Relaxed structures: C2/c CaGa4O7(100) on Pm-3m CsCl(100)

2 cells of CaGa4O7(100) on 6 of CsCl(100), with [001] along [011]; the film is strained by +3.0% and −4.8% in the plane and +1.4% along its normal. The learned potential PET-MAD placed the film on the substrate, for up to three pairs of terminations. DFT then relaxed up to 6 Å on each side of the interface, with the rest of the substrate held and the rest of the film rigid, and the same atoms of each slab alone.

The interface (12 Ca, 30 Cl, 30 Cs, 48 Ga and 84 O atoms), relaxed in r2SCAN+rVV10:
204
Lattice="4.0925 4.0925 0 -12.2774 12.2774 0 0 0 53.76" pbc="T T F"
Cl 2.041 2.044 7.345
Cl -2.051 6.137 7.345
Cl -6.144 10.229 7.345
Cs 0.008 4.099 9.031
Cs -4.085 8.192 9.031
Cs -0.001 8.181 9.038
Cs -8.177 12.284 9.031
Cs -4.093 12.274 9.038
Cs -8.186 16.366 9.038
Cl 2.045 6.139 11.022
Cl -2.048 10.231 11.022
Cl -6.14 14.324 11.022
Cl 2.039 2.044 11.175
Cl -2.054 6.137 11.175
Cl -6.146 10.229 11.175
Cs 0 0 13.13
Cs -4.093 4.093 13.13
Cs 0 4.093 13.13
Cs -8.185 8.185 13.13
Cs -4.092 8.185 13.13
Cs -8.185 12.277 13.13
Cl -2.046 2.046 15.177
Cl 2.046 2.046 15.177
Cl -6.139 6.139 15.177
Cl -2.046 6.139 15.177
Cl -10.231 10.231 15.177
Cl -6.139 10.231 15.177
Cs 0 0 17.223
Cs -4.093 4.093 17.223
Cs 0 4.093 17.223
Cs -8.185 8.185 17.223
Cs -4.092 8.185 17.223
Cs -8.185 12.277 17.223
Cl -2.046 2.046 19.269
Cl 2.046 2.046 19.269
Cl -6.139 6.139 19.269
Cl -2.046 6.139 19.269
Cl -10.231 10.231 19.269
Cl -6.139 10.231 19.269
Cs 0 0 21.315
Cs -4.093 4.093 21.315
Cs 0 4.093 21.315
Cs -8.185 8.185 21.315
Cs -4.092 8.185 21.315
Cs -8.185 12.277 21.315
Cl -6.106 10.177 23.132
Cl 1.998 2.102 23.159
Cl -2.058 2.206 23.403
Cl -5.951 5.992 23.421
Cl -6.238 14.396 23.735
Cl -1.908 6.218 23.966
Cs -4.006 12.137 24.683
Cs 0.278 4.044 25.177
Cs -8.884 13.918 26.114
Cs -3.682 4.196 26.22
Cs -3.476 8.334 26.254
Cl -0.996 1.327 27.017
Cl -6.114 10.814 26.988
Cl -6.468 7.299 27.223
Cs -9.329 9.968 27.296
O -3.028 6.026 28.639
O -1.538 8.656 28.662
O -9.184 12.288 28.753
O -7.688 14.869 28.764
Ga -0.932 1.431 29.263
Ga -6.038 10.768 29.283
Ga -6.942 7.585 29.401
O -1.193 3.263 29.629
Ga -4.539 5.682 29.62
Ga -1.904 7.125 29.565
Ga 0.004 4.579 29.687
O -7.216 9.409 29.698
Ga -10.71 11.929 29.703
Ga -7.977 13.304 29.669
O 1.802 4.373 29.795
O -0.236 6.312 29.79
O -4.271 10.579 29.778
O -6.348 12.456 29.847
O 0.669 1.215 30.037
O -5.364 7.239 30.169
Ca -2.787 3.207 31.343
O -4.149 4.918 31.279
O -2.556 7.463 31.268
O -10.29 11.095 31.306
O -8.691 13.593 31.343
Ca 1.872 2.692 31.425
Ca -4.285 8.886 31.376
Ca -8.882 9.344 31.354
O -1.654 4.806 32.606
O 0.021 2.656 32.74
O 1.278 5.479 32.714
O -6.107 8.778 32.748
O -7.856 10.898 32.75
O -4.863 11.623 32.734
O 3.406 3.731 32.802
Ga -2.415 6.437 32.759
Ga -1.077 9.181 32.772
O -2.738 9.853 32.815
Ga -8.548 12.546 32.818
Ga -7.217 15.312 32.805
Ga -1.065 1.31 33.347
Ga -0.064 4.402 33.36
Ga -7.203 7.44 33.35
Ga -6.197 10.524 33.354
O -4.02 6.289 33.717
O -1.168 7.536 33.703
O -10.192 12.469 33.722
O -7.304 13.676 33.719
O -1.114 1.55 35.194
O 0.163 4.356 35.2
O -7.253 7.688 35.194
O -5.976 10.495 35.2
Ga -4.085 6.502 35.589
Ga -1.015 7.536 35.581
Ga -10.223 12.641 35.589
Ga -7.154 13.675 35.581
Ga 0.037 2.723 36.111
Ga 1.346 5.514 36.105
Ga -6.101 8.862 36.111
Ga -4.793 11.653 36.105
O 1.685 2.026 36.214
O -2.334 6.409 36.186
O 0.649 7.162 36.198
O -4.454 8.165 36.214
O -1.13 9.282 36.189
O -8.473 12.547 36.186
O -5.49 13.301 36.198
O -7.269 15.421 36.189
O -0.875 3.01 37.664
Ca -2.477 4.636 37.663
O 1.642 4.625 37.668
O -7.014 9.149 37.664
Ca -2.892 9.138 37.672
Ca -8.615 10.775 37.663
O -4.497 10.764 37.668
Ca -9.03 15.277 37.672
O 0.12 0.476 39.134
O -4.24 4.493 39.144
O -0.917 5.611 39.118
O -6.019 6.614 39.134
O -3.038 7.369 39.149
O -10.379 10.632 39.144
O -7.056 11.75 39.118
O -9.177 13.508 39.149
Ga -0.58 2.122 39.228
Ga 0.731 4.911 39.222
Ga -6.718 8.261 39.228
Ga -5.408 11.05 39.222
Ga -1.286 7.274 39.746
Ga -7.425 13.412 39.746
Ga -4.355 6.238 39.752
Ga -10.493 12.376 39.752
O 0.605 3.279 40.133
O 1.882 6.085 40.141
O -5.534 9.418 40.133
O -4.257 12.224 40.141
O -4.132 6.2 41.617
O -1.317 7.486 41.61
O -10.271 12.339 41.617
O -7.455 13.625 41.61
Ga 0.743 3.193 42.002
Ga 1.809 6.216 42.01
Ga -5.395 9.332 42.002
Ga -4.33 12.355 42.01
O -0.528 2.009 42.618
Ga -4.233 4.598 42.566
O 0.626 4.944 42.625
Ga -2.921 7.38 42.561
O -6.667 8.148 42.618
Ga -10.372 10.737 42.566
O -5.512 11.083 42.625
Ga -9.059 13.518 42.561
O 2.38 2.834 42.674
O -2.642 3.759 42.687
O -3.759 8.972 42.674
O -8.781 9.898 42.687
O -2.905 6.266 43.981
O -1.255 8.705 43.984
O -9.044 12.405 43.981
O -7.394 14.844 43.984
Ca 3.512 4.273 44.073
Ca -1.2 4.892 44.079
Ca -2.627 10.412 44.073
Ca -7.339 11.031 44.079
O 0.932 1.157 45.579
O -1.134 3.071 45.617
O 1.692 4.337 45.615
O -0.223 6.404 45.582
O -5.207 7.296 45.579
O -7.272 9.21 45.617
O -4.447 10.476 45.615
O -6.361 12.543 45.582
Ga -3.452 6.632 45.749
Ga -9.591 12.77 45.749
Ga 0.686 2.87 45.799
Ga 1.49 6.158 45.797
Ga -0.889 8.16 45.751
Ga -5.453 9.009 45.799
Ga -4.649 12.297 45.797
Ga -7.028 14.298 45.751
O -3.544 4.947 46.388
O -2.571 8.065 46.394
O -9.683 11.086 46.388
O -8.709 14.204 46.394

The strained slab of C2/c CaGa4O7(100) alone (12 Ca, 48 Ga and 84 O atoms), relaxed in r2SCAN+rVV10:
144
Lattice="4.0925 4.0925 0 -12.2774 12.2774 0 0 0 30.72" pbc="T T F"
O -2.798 5.709 6.627
O -1.824 8.827 6.63
O -8.94 11.845 6.627
O -7.966 14.962 6.63
Ga -0.749 1.421 7.278
Ga 0.024 4.74 7.28
Ga -4.477 5.606 7.281
Ga -1.926 7.147 7.282
Ga -6.885 7.557 7.279
Ga -6.113 10.877 7.279
Ga -10.62 11.743 7.28
Ga -8.067 13.281 7.282
O -0.964 3.254 7.395
O 1.858 4.525 7.394
O -7.102 9.391 7.394
O -4.279 10.663 7.395
O 0.975 1.214 7.457
O -0.178 6.463 7.462
O -5.162 7.354 7.458
O -6.319 12.599 7.461
Ca 1.946 2.731 8.951
Ca -2.754 3.337 8.96
O -4.129 5.04 9.039
O -2.493 7.492 9.041
Ca -4.193 8.87 8.954
Ca -8.894 9.475 8.957
O -10.27 11.176 9.039
O -8.634 13.628 9.04
O 3.407 3.865 10.313
O -1.619 4.798 10.321
O -2.731 10.005 10.313
O -7.759 10.935 10.322
O 0.122 2.683 10.38
O 1.291 5.605 10.387
O -6.017 8.823 10.381
O -4.848 11.744 10.386
Ga -2.475 6.378 10.464
Ga -1.151 9.149 10.461
Ga -8.615 12.517 10.464
Ga -7.291 15.287 10.462
Ga -1.045 1.399 11.008
Ga 0.009 4.435 11.014
Ga -7.184 7.539 11.008
Ga -6.131 10.575 11.014
O -4.075 6.259 11.419
O -1.267 7.548 11.414
O -10.215 12.398 11.419
O -7.406 13.686 11.414
O -1.113 1.552 12.868
O 0.164 4.358 12.875
O -7.252 7.69 12.868
O -5.974 10.497 12.875
Ga -4.083 6.504 13.263
Ga -1.014 7.538 13.255
Ga -10.222 12.643 13.263
Ga -7.153 13.677 13.255
Ga 0.039 2.725 13.785
Ga 1.347 5.516 13.779
Ga -6.1 8.864 13.785
Ga -4.791 11.655 13.779
O 1.686 2.028 13.888
O -2.333 6.41 13.86
O 0.65 7.164 13.872
O -4.452 8.167 13.888
O -1.129 9.284 13.863
O -8.471 12.549 13.86
O -5.488 13.303 13.872
O -7.268 15.423 13.863
O -0.874 3.012 15.338
Ca -2.475 4.638 15.337
O 1.643 4.627 15.342
Ca -2.89 9.14 15.345
O -7.012 9.151 15.338
Ca -8.614 10.777 15.337
O -4.495 10.766 15.342
Ca -9.029 15.279 15.345
O 0.121 0.478 16.808
O -4.239 4.495 16.818
O -0.915 5.613 16.792
O -6.018 6.616 16.808
O -3.036 7.371 16.823
O -10.377 10.634 16.818
O -7.054 11.752 16.792
O -9.175 13.51 16.823
Ga -0.578 2.124 16.902
Ga 0.732 4.913 16.896
Ga -6.717 8.263 16.902
Ga -5.407 11.052 16.896
Ga -4.353 6.24 17.426
Ga -1.285 7.276 17.42
Ga -10.492 12.378 17.426
Ga -7.423 13.414 17.42
O 0.606 3.281 17.807
O 1.883 6.088 17.815
O -5.533 9.42 17.807
O -4.255 12.226 17.815
O -4.131 6.202 19.291
O -1.315 7.488 19.284
O -10.269 12.341 19.291
O -7.454 13.627 19.284
Ga 0.745 3.195 19.676
Ga 1.81 6.218 19.683
Ga -5.394 9.334 19.676
Ga -4.329 12.357 19.683
Ga -4.232 4.6 20.24
Ga -2.919 7.382 20.235
Ga -10.37 10.739 20.24
Ga -9.058 13.52 20.235
O -0.527 2.011 20.292
O 2.381 2.836 20.348
O 0.628 4.946 20.299
O -6.666 8.149 20.292
O -3.757 8.974 20.348
O -5.511 11.085 20.299
O -2.641 3.761 20.361
O -8.78 9.9 20.361
Ca 3.513 4.275 21.747
O -2.904 6.268 21.655
O -1.254 8.707 21.658
Ca -2.625 10.414 21.747
O -9.043 12.407 21.655
O -7.393 14.846 21.658
Ca -1.199 4.894 21.753
Ca -7.338 11.033 21.753
O 0.933 1.159 23.253
O -1.133 3.073 23.291
O 1.693 4.339 23.289
O -0.221 6.406 23.256
O -5.206 7.298 23.253
O -7.271 9.212 23.291
O -4.446 10.478 23.289
O -6.36 12.545 23.256
Ga -3.451 6.634 23.423
Ga -0.888 8.162 23.425
Ga -9.589 12.772 23.423
Ga -7.026 14.3 23.425
Ga 0.687 2.872 23.473
Ga 1.491 6.16 23.471
Ga -5.452 9.011 23.473
Ga -4.647 12.299 23.471
O -3.543 4.949 24.062
O -2.569 8.067 24.068
O -9.681 11.088 24.062
O -8.708 14.206 24.068

The interface (12 Ca, 30 Cl, 30 Cs, 48 Ga and 84 O atoms), relaxed in r2SCAN+rVV10:
204
Lattice="4.0925 4.0925 0 -12.2774 12.2774 0 0 0 53.76" pbc="T T F"
Cs 0.005 8.167 7.036
Cs -4.088 12.259 7.036
Cs -8.18 16.352 7.036
Cl -2.034 2.037 8.711
Cl -6.127 6.13 8.711
Cl -2.047 6.129 8.707
Cl -10.219 10.222 8.711
Cl -6.139 10.222 8.707
Cl -10.232 14.314 8.707
Cs 0.004 4.089 10.635
Cs -4.088 8.181 10.635
Cs -8.18 12.274 10.635
Cs -4.089 4.089 10.92
Cs -8.181 8.181 10.92
Cs -12.274 12.274 10.92
Cl -2.046 2.046 12.844
Cl 2.046 2.046 12.844
Cl -6.139 6.139 12.844
Cl -2.046 6.139 12.844
Cl -10.231 10.231 12.844
Cl -6.139 10.231 12.844
Cs 0 0 14.89
Cs -4.093 4.093 14.89
Cs 0 4.093 14.89
Cs -8.185 8.185 14.89
Cs -4.092 8.185 14.89
Cs -8.185 12.277 14.89
Cl -2.046 2.046 16.936
Cl 2.046 2.046 16.936
Cl -6.139 6.139 16.936
Cl -2.046 6.139 16.936
Cl -10.231 10.231 16.936
Cl -6.139 10.231 16.936
Cs 0 0 18.983
Cs -4.093 4.093 18.983
Cs 0 4.093 18.983
Cs -8.185 8.185 18.983
Cs -4.092 8.185 18.983
Cs -8.185 12.277 18.983
Cl -2.046 2.046 21.029
Cl 2.046 2.046 21.029
Cl -6.139 6.139 21.029
Cl -2.046 6.139 21.029
Cl -10.231 10.231 21.029
Cl -6.139 10.231 21.029
Cs 0.085 4.009 22.928
Cs -4.029 4.058 23.056
Cs -4.093 8.194 23.057
Cs -8.334 12.374 23.083
Cs -12.265 12.265 23.243
Cs -4.164 12.329 23.164
Cl -1.958 6.083 24.603
Cl -6.203 14.222 24.902
Cl 1.898 2.25 25.192
Cl -1.731 1.944 25.351
Cl -6.462 6.499 25.491
Cs -0.17 4.562 26.771
Cs -3.471 7.583 26.998
Cs -8.793 12.292 27.119
Cl -5.872 10.412 27.286
Ca -0.922 1.164 28.085
O -8.522 9.312 28.275
Ca -3.369 11.391 28.261
O -2.413 2.937 28.464
O -5.096 6.602 29.144
O -1.407 7.687 29.12
O -11.02 12.768 29.078
O 2.729 3.413 29.318
O -7.449 13.819 29.267
O -0.061 2.71 29.442
Ga 0.182 7.027 29.531
O -3.62 9.416 29.462
Ga -7.274 10.188 29.489
Ga -5.779 13.234 29.507
Ga -1.327 3.895 29.817
Ga 1.591 2.107 29.898
Ga -1.831 9.264 29.927
Ga -7.783 15.458 29.906
O -6.618 8.604 30.035
Ga -4.864 8.202 30.054
O -0.164 5.338 30.316
O -6.07 11.501 30.255
O -8.9 10.444 30.51
O -2.949 4.152 30.637
O 1.766 1.969 31.758
O -4.363 8.013 31.835
O -1.712 9.399 31.818
O -7.847 15.666 31.785
Ga -5.772 11.35 32.136
Ga 0.321 5.131 32.161
Ga -8.823 10.339 32.335
Ga -2.805 4.12 32.463
Ga 2.822 3.193 32.729
O -0.963 3.912 32.689
O 2.01 4.8 32.735
Ga -3.364 9.313 32.737
Ga -4.708 6.49 32.794
O -4.105 10.941 32.761
Ga -10.813 12.707 32.775
O -5.865 13.071 32.835
O 0.209 6.816 32.907
O -7.046 10.23 32.855
O -9.248 11.928 33.093
O -3.141 5.708 33.195
O 0.494 0.675 34.31
Ca -1.107 2.301 34.309
O -5.644 6.814 34.31
Ca -1.522 6.803 34.318
Ca -7.246 8.44 34.309
O -3.127 8.429 34.315
Ca -7.661 12.942 34.318
O -9.266 14.568 34.315
O 0.453 3.276 35.764
O -1.668 5.034 35.795
O 1.222 6.25 35.791
O -0.557 8.372 35.78
O -5.686 9.415 35.764
O -7.807 11.173 35.795
O -4.917 12.389 35.791
O -6.696 14.511 35.78
Ga 2.1 2.576 35.868
Ga -5.349 5.926 35.874
Ga -4.039 8.715 35.868
Ga -11.488 12.064 35.874
Ga -2.985 3.903 36.398
Ga 0.083 4.939 36.392
Ga -9.124 10.041 36.398
Ga -6.055 11.077 36.392
O 3.251 3.751 36.787
O -4.165 7.083 36.779
O -2.887 9.889 36.787
O -10.304 13.222 36.779
O -2.763 3.865 38.263
O 0.052 5.151 38.256
O -8.901 10.004 38.263
O -6.086 11.29 38.256
Ga -3.941 7.045 38.644
Ga -10.08 13.184 38.644
Ga 3.221 3.965 38.651
Ga -2.918 10.103 38.651
Ga -1.58 5.023 39.167
O -5.26 5.917 39.249
Ga 1.204 6.324 39.174
Ga -7.718 11.161 39.167
O -11.398 12.056 39.249
Ga -4.935 12.463 39.174
O -1.24 1.535 39.276
O 2.083 2.652 39.252
O -2.276 6.671 39.261
O -7.379 7.674 39.276
O -4.056 8.791 39.252
O -8.415 12.809 39.261
Ca 0.321 2.508 40.734
O -1.283 4.134 40.731
O 0.292 6.611 40.726
Ca -1.31 8.237 40.725
Ca -5.817 8.647 40.734
O -7.422 10.273 40.731
O -5.847 12.75 40.726
Ca -7.448 14.376 40.725
O -3.752 5.241 41.805
O -9.891 11.38 41.805
O 0.117 0.686 42.24
O -6.022 6.824 42.24
O -3.12 8.142 42.23
O -9.259 14.28 42.23
Ga -2.18 4.532 42.256
Ga 0.575 5.787 42.323
Ga -8.318 10.67 42.256
Ga -5.564 11.926 42.323
O 1.25 4.118 42.386
O -4.889 10.257 42.386
Ga -4.223 6.746 42.663
Ga -10.361 12.885 42.663
Ga 2.916 3.69 42.966
Ga -3.222 9.829 42.966
O -2.507 2.994 43.208
O -1.065 5.679 43.241
O -8.646 9.132 43.208
O -7.204 11.818 43.241
O -4.065 6.463 44.476
O -10.204 12.602 44.476
O -0.308 2.073 44.853
O 3.117 3.422 44.939
O -6.447 8.211 44.853
O -3.021 9.56 44.939
Ga -1.986 2.784 44.978
Ga -8.124 8.923 44.978
Ga -0.898 5.837 45.138
Ga -7.037 11.975 45.138
Ga 0.455 0.535 45.414
Ga -5.683 6.674 45.414
O 0.9 5.672 45.559
Ga -3.133 7.691 45.604
O -5.238 11.81 45.559
Ga -9.272 13.829 45.604
O -1.421 7.395 45.834
O -7.56 13.534 45.834
O -1.485 4.276 45.886
O -7.624 10.414 45.886
Ca 0.732 3.557 46.169
Ca -5.407 9.696 46.169
O -4.613 7.589 46.714
O -10.752 13.728 46.714

The strained slab of C2/c CaGa4O7(100) alone (12 Ca, 48 Ga and 84 O atoms), relaxed in r2SCAN+rVV10:
144
Lattice="4.0925 4.0925 0 -12.2774 12.2774 0 0 0 32" pbc="T T F"
O -2.309 3.349 6.808
O -8.448 9.487 6.807
Ca 2.588 5.337 7.32
Ca -3.551 11.475 7.32
O -5.426 6.672 7.632
O -11.564 12.811 7.632
O -1.405 7.65 7.683
O -7.543 13.789 7.683
Ga 0.304 7.34 7.921
Ga -5.835 13.478 7.921
O 2.411 3.235 7.957
O -3.728 9.373 7.957
Ga -1.243 4.261 8.121
Ga -7.383 10.399 8.121
Ga -1.929 9.207 8.385
Ga -8.067 15.346 8.385
Ga 1.207 2.028 8.547
Ga -4.932 8.166 8.547
O 0.181 5.474 8.582
O -5.958 11.612 8.582
O -0.477 2.721 8.662
O -6.616 8.859 8.661
O -2.862 4.476 9.049
O -9.002 10.615 9.049
O 1.733 1.825 10.314
O -4.406 7.963 10.314
O -1.758 9.37 10.278
O -7.896 15.51 10.278
Ga 0.392 5.206 10.557
Ga -5.747 11.344 10.557
Ga -2.71 4.2 10.865
Ga -8.849 10.339 10.865
O 2.057 4.785 11.142
O -4.082 10.923 11.142
Ga 2.745 3.121 11.201
Ga -3.394 9.26 11.201
O -0.904 4.112 11.268
Ga -4.738 6.427 11.268
O 0.277 6.896 11.281
O -7.043 10.25 11.268
Ga -10.877 12.566 11.268
O -5.862 13.034 11.281
O -3.167 5.712 11.713
O -9.305 11.85 11.713
O 0.498 0.674 12.789
Ca -1.103 2.3 12.788
O -5.64 6.813 12.789
Ca -1.518 6.802 12.796
Ca -7.242 8.439 12.788
O -3.123 8.428 12.793
Ca -7.657 12.941 12.796
O -9.262 14.567 12.793
O 0.457 3.275 14.243
O -5.682 9.414 14.243
Ga 2.104 2.575 14.347
O -1.664 5.033 14.274
O 1.226 6.249 14.269
O -0.553 8.371 14.259
Ga -4.035 8.714 14.347
O -7.803 11.172 14.274
O -4.913 12.388 14.269
O -6.692 14.509 14.259
Ga -5.345 5.925 14.353
Ga -11.484 12.063 14.353
Ga -2.981 3.902 14.877
Ga 0.087 4.938 14.871
Ga -9.12 10.04 14.877
Ga -6.051 11.076 14.871
O 3.256 3.749 15.266
O -4.161 7.082 15.258
O -2.883 9.888 15.266
O -10.3 13.221 15.258
O -2.758 3.864 16.742
O 0.057 5.15 16.735
O -8.897 10.003 16.742
O -6.082 11.289 16.735
Ga 3.225 3.963 17.13
Ga -3.937 7.044 17.122
Ga -2.914 10.102 17.13
Ga -10.076 13.183 17.122
Ga -1.575 5.022 17.646
Ga -7.714 11.16 17.646
O 2.087 2.651 17.73
O -5.255 5.916 17.727
Ga 1.208 6.323 17.652
O -2.272 6.67 17.739
O -4.052 8.79 17.73
O -11.394 12.055 17.727
Ga -4.931 12.462 17.652
O -8.411 12.809 17.739
O -1.236 1.534 17.755
O -7.375 7.673 17.755
Ca 0.325 2.507 19.213
O -1.279 4.133 19.21
O 0.296 6.61 19.205
Ca -1.306 8.236 19.204
Ca -5.813 8.646 19.213
O -7.418 10.272 19.21
O -5.843 12.749 19.205
Ca -7.444 14.375 19.204
O -3.748 5.24 20.284
O -9.887 11.379 20.284
O 0.121 0.685 20.719
Ga -2.175 4.531 20.734
O -6.018 6.823 20.719
O -3.116 8.14 20.709
Ga -8.314 10.669 20.734
O -9.255 14.279 20.709
Ga 0.579 5.786 20.802
Ga -5.56 11.925 20.802
O 1.254 4.117 20.865
O -4.885 10.256 20.865
Ga -4.218 6.745 21.142
Ga -10.357 12.884 21.142
Ga 2.92 3.689 21.445
Ga -3.219 9.828 21.445
O -2.503 2.993 21.686
O -1.061 5.678 21.719
O -8.642 9.132 21.686
O -7.2 11.817 21.719
O -4.061 6.462 22.954
O -10.2 12.601 22.954
O -0.304 2.072 23.331
O -6.443 8.21 23.331
O 3.121 3.421 23.418
O -3.017 9.559 23.418
Ga -1.982 2.784 23.457
Ga -8.12 8.922 23.457
Ga -0.894 5.836 23.617
Ga -7.032 11.974 23.617
Ga 0.459 0.534 23.892
Ga -5.679 6.673 23.892
O 0.904 5.671 24.038
O -5.234 11.809 24.038
Ga -3.129 7.69 24.083
Ga -9.268 13.828 24.083
O -1.417 7.394 24.312
O -7.556 13.533 24.312
O -1.481 4.275 24.365
O -7.62 10.413 24.365
Ca 0.736 3.556 24.648
Ca -5.403 9.695 24.648
O -4.609 7.588 25.193
O -10.748 13.727 25.193

The interface (12 Ca, 30 Cl, 30 Cs, 48 Ga and 84 O atoms), relaxed in r2SCAN+rVV10:
204
Lattice="4.0925 4.0925 0 -12.2774 12.2774 0 0 0 53.76" pbc="T T F"
Cl 2.041 2.044 7.308
Cl -2.051 6.137 7.308
Cl -6.144 10.229 7.308
Cs 0.008 4.099 8.994
Cs -4.085 8.192 8.994
Cs -0.001 8.181 9.001
Cs -8.177 12.284 8.994
Cs -4.093 12.274 9.001
Cs -8.186 16.366 9.001
Cl 2.045 6.139 10.985
Cl -2.048 10.231 10.985
Cl -6.14 14.324 10.985
Cl 2.039 2.044 11.137
Cl -2.054 6.137 11.137
Cl -6.146 10.229 11.137
Cs 0 0 13.093
Cs -4.093 4.093 13.093
Cs 0 4.093 13.093
Cs -8.185 8.185 13.093
Cs -4.092 8.185 13.093
Cs -8.185 12.277 13.093
Cl -2.046 2.046 15.14
Cl 2.046 2.046 15.14
Cl -6.139 6.139 15.14
Cl -2.046 6.139 15.14
Cl -10.231 10.231 15.14
Cl -6.139 10.231 15.14
Cs 0 0 17.186
Cs -4.093 4.093 17.186
Cs 0 4.093 17.186
Cs -8.185 8.185 17.186
Cs -4.092 8.185 17.186
Cs -8.185 12.277 17.186
Cl -2.046 2.046 19.232
Cl 2.046 2.046 19.232
Cl -6.139 6.139 19.232
Cl -2.046 6.139 19.232
Cl -10.231 10.231 19.232
Cl -6.139 10.231 19.232
Cs 0 0 21.278
Cs -4.093 4.093 21.278
Cs 0 4.093 21.278
Cs -8.185 8.185 21.278
Cs -4.092 8.185 21.278
Cs -8.185 12.277 21.278
Cl -10.14 10.268 23.137
Cl -6.15 6.238 23.295
Cl -10.237 14.286 23.312
Cl 1.884 6.046 23.353
Cl -6.075 10.275 23.465
Cl -2.024 6.067 23.554
Cs 4.027 4.113 25.151
Cs -3.974 8.249 25.183
Cs -7.911 12.453 25.151
Cs -0.239 3.715 25.412
Cs -8.075 8.32 25.66
Cs 0.111 7.591 26.428
Cl -10.106 10.637 26.697
Cl -5.994 6.205 27.178
O 0.861 1.863 27.512
Cl 1.883 4.972 27.459
O -4.588 9.117 28.041
Ca -9.863 12.875 28.299
O -1.412 3.549 28.543
O -7.732 9.399 28.799
Ga 0.036 2.571 28.927
O -1.617 6.47 28.883
Ca -3.948 7.048 29.025
O -7.533 12.345 28.951
O -8.759 14.711 29.017
O -3.852 4.844 29.22
Ga -6.037 9.094 29.195
Ga -3.42 10.124 29.238
Ga 2.693 3.979 29.298
Ga -2.025 4.819 29.611
O -10.043 11.156 29.685
Ga -7.226 13.967 29.72
Ga -8.239 10.859 29.75
Ga -1.103 7.921 29.871
O -6.201 7.306 29.991
O -0.29 1.095 30.112
O 1.075 3.654 30.125
O -2.743 8.663 30.064
O -5.053 10.302 30.255
O -1.938 4.914 31.508
O -0.575 7.644 31.61
O -8.117 10.883 31.634
O -7.023 13.799 31.593
Ga 0.131 0.757 31.929
Ga -5.969 6.979 31.89
Ga 1.142 3.754 31.987
Ga -4.925 10.069 32.087
O -4.241 6.5 32.254
O 2.934 3.641 32.446
Ga -3.594 4.828 32.437
Ga -9.869 10.885 32.399
Ga -0.847 6.078 32.532
Ga -7.096 12.196 32.503
O -10.473 12.59 32.466
O 0.056 2.454 32.666
O 0.783 5.376 32.707
O -5.944 8.656 32.654
O -3.159 10.019 32.654
O -5.425 11.639 32.797
Ca -1.777 2.354 34.039
O -3.381 3.98 34.036
O -1.806 6.457 34.032
Ca -3.408 8.083 34.031
Ca -7.915 8.493 34.039
O -9.52 10.118 34.036
O -7.945 12.596 34.032
Ca -9.546 14.222 34.031
O 0.968 1.801 35.512
O -0.811 3.923 35.502
O 2.17 4.677 35.517
O -5.171 7.94 35.512
O -1.848 9.058 35.486
O -6.95 10.061 35.502
O -3.969 10.816 35.517
O -7.987 15.197 35.486
Ga -1.511 5.569 35.596
Ga -0.2 8.358 35.59
Ga -7.649 11.708 35.596
Ga -6.339 14.497 35.59
Ga -0.171 0.489 36.114
Ga 0.853 3.546 36.12
Ga -6.309 6.628 36.114
Ga -5.286 9.685 36.12
O -3.141 5.44 36.509
O -0.326 6.726 36.501
O -9.28 11.579 36.509
O -6.465 12.865 36.501
O -0.202 0.702 37.978
O 1.076 3.508 37.985
O -6.34 6.84 37.978
O -5.063 9.647 37.985
Ga -3.172 5.654 38.373
Ga -0.103 6.689 38.365
Ga -9.31 11.793 38.373
Ga -6.241 12.827 38.365
Ga 0.95 1.875 38.895
Ga 2.259 4.666 38.889
Ga -5.189 8.014 38.895
Ga -3.88 10.805 38.889
O -4.31 4.342 38.973
O -1.421 5.561 38.971
O 1.562 6.314 38.982
O -3.541 7.317 38.998
O -10.449 10.48 38.973
O -7.56 11.699 38.971
O -4.577 12.453 38.982
O -9.68 13.456 38.998
O 0.038 2.162 40.448
Ca -1.564 3.788 40.447
O -6.101 8.301 40.448
Ca -7.703 9.927 40.447
O 2.555 3.777 40.453
Ca -1.979 8.29 40.456
O -3.584 9.916 40.453
Ca -8.118 14.429 40.456
O 0.086 4.885 41.527
O -6.053 11.023 41.527
Ga 0.32 1.338 42.045
O -3.374 3.692 41.952
Ga 1.659 4.175 41.977
O -2.184 6.468 41.962
Ga -5.818 7.477 42.045
O -9.513 9.831 41.952
Ga -4.48 10.314 41.977
O -8.322 12.606 41.962
O -5.143 5.808 42.108
O -11.282 11.947 42.108
Ga -0.384 6.39 42.385
Ga -6.523 12.528 42.385
Ga -3.477 5.38 42.688
Ga -9.615 11.519 42.688
O 1.331 2.637 42.929
O -4.807 8.776 42.929
O 2.773 5.322 42.962
O -3.366 11.461 42.962
O -0.227 6.107 44.198
O -6.365 12.245 44.198
O -2.608 7.855 44.575
O -8.747 13.993 44.575
Ga 1.853 2.428 44.7
O -3.275 5.111 44.661
Ga -4.286 8.567 44.7
O -9.414 11.25 44.661
Ga -1.152 1.387 44.86
Ga -7.291 7.526 44.86
Ga -1.845 6.317 45.136
Ga -7.984 12.456 45.136
O 0.646 1.222 45.281
Ga 0.705 7.334 45.326
O -5.492 7.361 45.281
Ga -5.433 13.473 45.326
O -1.675 2.946 45.556
O 2.353 3.919 45.608
O -7.814 9.085 45.556
O -3.785 10.058 45.608
Ca -1.568 9.339 45.891
Ca -7.707 15.478 45.891
O -0.774 7.233 46.436
O -6.913 13.371 46.436
